Relaxed surfaces of Ru3As3Ge4 (Im-3m)

Miller indices refer to the conventional cell with roughly a = 8.7 Å. A slab's termination, or an adsorbate's site, needn't be the most stable one. Unless it was free, the lattice is the bulk crystal's, which may come from another functional.

A (211) slab (18 As, 24 Ge and 18 Ru atoms), relaxed in RPBE:
60
Lattice="7.609 0 0 0 12.4255 0 0 0 25.1808" pbc="T T F"
As 1.781 8.809 7.075
Ge 3.033 0.025 7.399
As 3.794 7.89 7.952
As 3.739 4.519 8.149
Ru 5.588 6.176 8.413
Ge 5.826 1.897 8.492
Ru 3.339 10.335 8.55
Ge 5.79 10.503 8.518
Ru 3.397 2.121 8.584
Ge 0.626 6.19 8.65
Ru 1.743 4.094 9.612
Ge 6.718 4.16 9.556
Ge 6.73 8.227 9.551
Ru 1.752 8.357 9.599
As 1.226 1.571 9.747
Ru 6.774 12.418 9.703
Ge 4.209 0.006 9.788
As 1.217 10.896 9.794
As 3.79 3.119 10.836
Ge 2.475 6.229 10.818
Ge 5.03 6.215 10.818
As 3.782 9.307 10.812
As 6.346 1.56 11.681
As 6.346 10.86 11.695
Ru 0.784 0.005 11.864
Ru 5.844 4.068 12.021
Ge 0.827 4.176 11.993
Ge 0.825 8.258 11.991
Ru 5.848 8.356 12.019
Ge 3.319 12.423 12.123
Ge 6.827 6.215 13.058
Ge 1.71 2.036 13.188
Ru 4.302 2.144 13.16
Ru 4.297 10.282 13.162
Ge 1.712 10.38 13.19
Ru 1.753 6.207 13.317
As 3.799 4.653 13.499
As 3.799 7.778 13.486
As 6.355 3.094 14.345
As 6.363 9.331 14.369
Ge 0.062 12.41 14.363
Ge 5.116 12.423 14.363
As 1.31 4.642 15.434
Ge 5.936 6.206 15.392
As 1.32 7.743 15.387
Ru 3.371 6.22 15.478
Ru 0.794 2.118 15.569
Ge 3.427 2.053 15.624
Ru 0.784 10.281 15.582
Ge 3.415 10.411 15.629
Ge 1.911 0.023 16.53
Ru 6.749 4.092 16.597
Ru 6.806 8.303 16.631
Ge 4.32 4.316 16.689
Ge 4.355 8.135 16.662
Ru 4.557 0.037 16.768
As 6.407 1.694 17.032
As 6.351 10.748 17.229
Ge 7.112 6.188 17.782
As 0.756 9.829 18.106

A (211) slab with H added as an adsorbate (18 As, 24 Ge, 1 H and 18 Ru atoms), relaxed in RPBE with the first 42 atoms held:
61
Lattice="7.609 0 0 0 12.4255 0 0 0 25.1808" pbc="T T F"
As 1.781 8.809 5.825
Ge 3.033 0.025 6.149
As 3.794 7.89 6.702
As 3.739 4.519 6.899
Ge 5.826 1.897 7.242
Ru 5.588 6.176 7.163
Ru 3.397 2.121 7.334
Ru 3.339 10.335 7.3
Ge 5.79 10.503 7.268
Ge 0.626 6.19 7.4
Ge 6.718 4.16 8.306
Ge 6.73 8.227 8.301
Ru 1.752 8.357 8.349
Ru 1.743 4.094 8.362
Ge 4.209 0.006 8.538
As 1.226 1.571 8.497
As 1.217 10.896 8.544
Ru 6.774 12.418 8.453
As 3.79 3.119 9.586
Ge 2.475 6.229 9.568
Ge 5.03 6.215 9.568
As 3.782 9.307 9.562
As 6.346 1.56 10.431
As 6.346 10.86 10.445
Ru 0.784 0.005 10.614
Ge 0.827 4.176 10.743
Ge 0.825 8.258 10.741
Ru 5.844 4.068 10.771
Ru 5.848 8.356 10.769
Ge 3.319 12.423 10.873
Ge 6.827 6.215 11.808
Ge 1.71 2.036 11.938
Ru 4.302 2.144 11.91
Ru 4.297 10.282 11.912
Ge 1.712 10.38 11.94
Ru 1.753 6.207 12.067
As 3.799 4.653 12.249
As 3.799 7.778 12.236
As 6.355 3.094 13.095
As 6.363 9.331 13.119
Ge 0.062 12.41 13.113
Ge 5.116 12.423 13.113
Ge 5.944 6.196 14.141
As 1.322 7.737 14.126
As 1.31 4.637 14.18
Ru 3.376 6.214 14.232
Ru 0.804 2.106 14.315
Ge 3.399 2.066 14.341
Ru 0.789 10.268 14.329
Ge 3.393 10.417 14.396
Ge 1.87 0.017 15.362
Ru 6.752 4.078 15.351
Ge 4.327 4.305 15.429
Ge 4.368 8.133 15.411
Ru 6.816 8.286 15.375
Ru 4.583 0.08 15.604
As 6.455 1.688 15.818
As 6.391 10.728 15.942
H 3.87 1.324 16.339
Ge 7.129 6.175 16.534
As 0.762 9.799 16.856

A (211) slab with H added as an adsorbate (18 As, 24 Ge, 1 H and 18 Ru atoms), relaxed in RPBE with the first 42 atoms held:
61
Lattice="7.609 0 0 0 12.4255 0 0 0 25.1808" pbc="T T F"
As 1.781 8.809 5.825
Ge 3.033 0.025 6.149
As 3.794 7.89 6.702
As 3.739 4.519 6.899
Ge 5.826 1.897 7.242
Ru 5.588 6.176 7.163
Ru 3.397 2.121 7.334
Ru 3.339 10.335 7.3
Ge 5.79 10.503 7.268
Ge 0.626 6.19 7.4
Ge 6.718 4.16 8.306
Ge 6.73 8.227 8.301
Ru 1.752 8.357 8.349
Ru 1.743 4.094 8.362
Ge 4.209 0.006 8.538
As 1.226 1.571 8.497
As 1.217 10.896 8.544
Ru 6.774 12.418 8.453
As 3.79 3.119 9.586
Ge 2.475 6.229 9.568
Ge 5.03 6.215 9.568
As 3.782 9.307 9.562
As 6.346 1.56 10.431
As 6.346 10.86 10.445
Ru 0.784 0.005 10.614
Ge 0.827 4.176 10.743
Ge 0.825 8.258 10.741
Ru 5.844 4.068 10.771
Ru 5.848 8.356 10.769
Ge 3.319 12.423 10.873
Ge 6.827 6.215 11.808
Ge 1.71 2.036 11.938
Ru 4.302 2.144 11.91
Ru 4.297 10.282 11.912
Ge 1.712 10.38 11.94
Ru 1.753 6.207 12.067
As 3.799 4.653 12.249
As 3.799 7.778 12.236
As 6.355 3.094 13.095
As 6.363 9.331 13.119
Ge 0.062 12.41 13.113
Ge 5.116 12.423 13.113
Ge 5.933 6.215 14.143
As 1.318 7.755 14.134
As 1.29 4.669 14.175
Ru 3.361 6.224 14.233
Ru 0.793 10.292 14.339
Ru 0.808 2.127 14.378
Ge 3.455 2.091 14.385
Ge 3.44 10.363 14.378
Ge 1.958 0.007 15.198
Ru 6.73 4.118 15.357
Ge 4.365 8.115 15.439
Ru 6.809 8.313 15.38
Ru 4.533 0.034 15.511
Ge 4.321 4.336 15.452
As 6.335 1.742 15.811
H 1.468 2.399 15.837
As 6.379 10.772 15.943
Ge 7.155 6.201 16.529
As 0.728 9.802 16.879
